Relaxed structures from a DFT study of these cases:
- bulk polar (Pca21) Hf0.5Zr0.5O2; ordered alloy, stress-free
- bulk rutile RuO2; stress-free
- a shorted capacitor of polar (Pca21) Hf0.5Zr0.5O2 (001) between O-ended RuO2(100) electrodes; 8 cation planes thick, ordered alloy, rutile RuO2 strained to fit the film, abrupt single-domain model

They can include metastable forms, forms that only their symmetry keeps from distorting, and reference structures, such as a clean host or a free molecule. Many lattices were held, and may come from another functional. Learned potentials proposed many of the starting structures, and made any amorphous part.

A periodic stack of film and electrode (24 Hf, 155 O, 30 Ru and 24 Zr atoms), relaxed in r2SCAN+rVV10 with its third lattice vector free:
233
Lattice="5.2453 0 0 0.0046 15.1053 0 -1.8298 1.1338 32.2048" pbc="T T T"
O 3.368 1.083 0.527
O 0.806 1.524 0.734
O 0.879 6.49 0.821
O 1.39 11.341 0.906
O 3.999 11.256 0.88
O 1.442 13.942 0.936
O 4.023 3.68 1.03
O 4.123 8.708 0.951
O 3.578 6.17 1.111
O 1.414 3.987 1.214
O 4.117 13.787 1.215
O 1.481 8.827 1.293
Hf 0.218 12.476 2.238
Zr 2.816 10.135 2.269
Zr 2.623 15.134 2.309
Hf 0.056 2.651 2.396
Hf 0.003 7.591 2.425
Zr 2.698 5.02 2.552
O 4.373 1.027 3.14
O 1.738 1.588 3.232
O 1.706 6.573 3.317
O 1.818 11.559 3.322
O 4.44 11.167 3.359
O 4.377 6.075 3.46
O 3.608 8.722 3.589
O 0.902 13.944 3.559
O 3.71 3.606 3.694
O 1.036 3.951 3.738
O 3.468 13.895 3.733
O 0.918 8.886 3.772
Hf 4.919 15.018 4.86
Zr 2.318 2.596 4.989
Zr 2.328 7.673 4.951
Hf -0.279 10.008 4.989
Zr 2.338 12.689 4.96
Hf -0.275 4.964 5.053
O 0.568 1.56 5.743
O 3.234 0.958 5.755
O 3.218 5.98 5.804
O 3.239 11.04 5.787
O 0.628 11.625 5.832
O 0.636 6.57 5.874
O 3.93 8.636 6.208
O 3.939 13.687 6.235
O 1.277 14.054 6.203
O 3.907 3.601 6.272
O 1.281 3.926 6.275
O 1.291 8.993 6.27
Hf 0.012 2.585 7.494
Zr 2.619 4.992 7.514
Hf 0.017 7.661 7.515
Zr 2.636 10.046 7.495
Hf 0.037 12.702 7.492
Zr 2.653 15.041 7.478
O 4.362 0.978 8.346
O 1.754 1.596 8.27
O 1.731 6.627 8.34
O 4.402 11.063 8.297
O 1.754 11.696 8.33
O 4.353 6.027 8.352
O 3.68 8.679 8.747
O 3.665 3.633 8.808
O 1.019 3.946 8.793
O 1.05 9.011 8.791
O 3.695 13.704 8.804
O 1.051 14.061 8.803
Zr 2.322 2.581 10.034
Hf -0.313 4.948 10.034
Zr 2.34 7.647 10.032
Hf -0.283 10.034 10.009
Zr 2.316 12.731 10.06
Hf -0.314 15.036 10.067
O 0.568 1.587 10.834
O 0.577 6.587 10.84
O 3.222 11.041 10.764
O 3.211 0.942 10.883
O 3.245 6.012 10.913
O 0.62 11.639 10.924
O 3.926 8.679 11.239
O 1.279 3.945 11.319
O 1.262 8.976 11.307
O 3.915 3.62 11.366
O 3.922 13.682 11.382
O 1.281 14.068 11.384
Hf -0.042 7.626 12.518
Zr 2.59 10.084 12.472
Hf 0.022 2.588 12.585
Zr 2.602 4.933 12.577
Hf 0.079 12.754 12.637
Zr 2.698 15.046 12.679
O 1.67 6.608 13.279
O 4.445 0.947 13.442
O 1.778 1.64 13.365
O 4.353 11.101 13.362
O 1.763 11.685 13.423
O 4.213 6.145 13.629
O 3.636 8.723 13.678
O 1.025 8.95 13.824
O 3.666 3.623 13.921
O 0.995 3.991 13.862
O 3.774 13.655 13.96
O 1.13 14.084 13.965
Zr 2.387 7.596 14.953
Hf -0.315 10.008 14.963
Zr 2.281 2.583 15.173
Hf -0.422 4.883 15.196
Zr 2.339 12.7 15.241
Hf -0.32 14.965 15.279
O 3.227 0.929 15.815
O 0.951 6.333 15.918
O 0.822 11.384 15.909
O 3.801 8.757 16.111
O 0.761 1.337 16.245
O 3.497 11.21 16.215
O 0.981 3.825 16.33
O 3.555 6.277 16.294
O 1.178 8.801 16.343
O 3.66 3.685 16.511
O 3.761 13.728 16.546
O 1.116 13.823 16.501
Hf -0.219 7.616 17.392
Zr 2.152 5.187 17.473
Hf -0.217 12.288 17.52
Zr 2.446 9.866 17.635
Zr 2.388 15.172 17.689
Hf 0.064 2.623 17.831
O 3.782 1.279 18.39
O 0.359 5.978 18.376
O 1.466 11.383 18.47
O 3.536 8.449 18.561
O 1.753 3.557 18.657
O 4.06 10.995 18.835
O 0.861 8.598 18.932
O -0.17 13.7 18.857
O 0.998 1.059 18.986
O 2.75 6.022 19.23
O 2.514 13.745 19.174
O -0.858 3.587 19.356
Ru 1.087 6.825 20.099
Ru -0.749 9.349 20.076
Ru 2.651 11.92 20.076
Ru 2.79 4.279 20.221
Ru 0.928 14.406 20.169
Ru -0.716 1.785 20.25
O -0.524 7.597 20.917
O 2.862 10.111 20.879
O 2.942 2.524 21.045
O 1.192 5.089 20.988
O 1.118 12.663 21.012
O -0.643 15.138 21.044
O 2.053 7.6 21.532
O 0.251 10.117 21.497
O 3.718 12.596 21.515
O 0.306 2.563 21.649
O 3.806 5.08 21.61
O 1.987 15.142 21.579
Ru 3.674 6.882 22.403
Ru 1.862 9.368 22.385
Ru 0.058 11.847 22.421
Ru 1.9 1.796 22.481
Ru 0.177 4.356 22.457
Ru 3.567 14.35 22.456
O 3.491 1.023 23.329
O 1.79 3.612 23.31
O 0.036 6.139 23.297
O 3.493 8.653 23.253
O 1.687 11.121 23.266
O -0.073 13.608 23.306
O 0.864 1.036 23.905
O -0.831 3.6 23.913
O 2.666 6.167 23.909
O 0.865 8.643 23.912
O -0.943 11.109 23.907
O 2.545 13.597 23.906
Ru -0.716 1.805 24.747
Ru 2.819 4.384 24.757
Ru 1.036 6.873 24.779
Ru -0.775 9.347 24.778
Ru 2.672 11.827 24.765
Ru 0.952 14.36 24.756
O 2.958 2.614 25.561
O 1.202 5.104 25.64
O -0.598 7.577 25.644
O 2.833 10.058 25.642
O 1.067 12.59 25.629
O -0.637 15.116 25.601
O 1.996 15.187 26.147
O 0.334 2.572 26.178
O 3.665 12.593 26.22
O -1.411 5.057 26.27
O 2.027 7.556 26.298
O 0.207 10.075 26.274
Ru 1.974 1.896 26.989
Ru 3.541 14.377 27.04
Ru 0.223 4.319 27.114
Ru 0.034 11.857 27.103
Ru 3.658 6.815 27.152
Ru 1.821 9.329 27.154
O 3.525 1.07 27.811
O -0.154 13.647 27.915
O 1.865 3.609 27.993
O 0.033 6.056 28.034
O 3.444 8.587 28.016
O 1.647 11.13 27.989
O 1.002 1.132 28.426
O -0.763 3.451 28.548
O 2.429 13.721 28.502
O 2.689 6.026 28.648
O 0.794 8.578 28.621
O -1.024 11.138 28.565
Ru -0.633 1.558 29.28
Ru 0.815 14.522 29.337
Ru -0.829 9.375 29.434
Ru 2.639 11.987 29.399
Ru 2.954 4.216 29.469
Ru 1.061 6.802 29.453
O 3.163 2.387 30.313
O 0.977 12.798 30.278
O 2.79 10.22 30.353
O -0.477 7.603 30.502
O -0.779 15.173 30.486
O 1.462 5.05 30.594
O -1.683 12.678 30.838
O 2.119 7.611 30.889
O 1.793 15.221 30.936
O -1.131 4.799 30.955
O 0.021 10.219 31.017
Hf 3.187 6.295 32.014
Hf 3.216 16.214 32.042
Zr 0.544 3.927 32.125
Zr 0.675 8.591 32.118
Hf -1.603 11.027 32.091
Zr 0.965 13.784 32.139
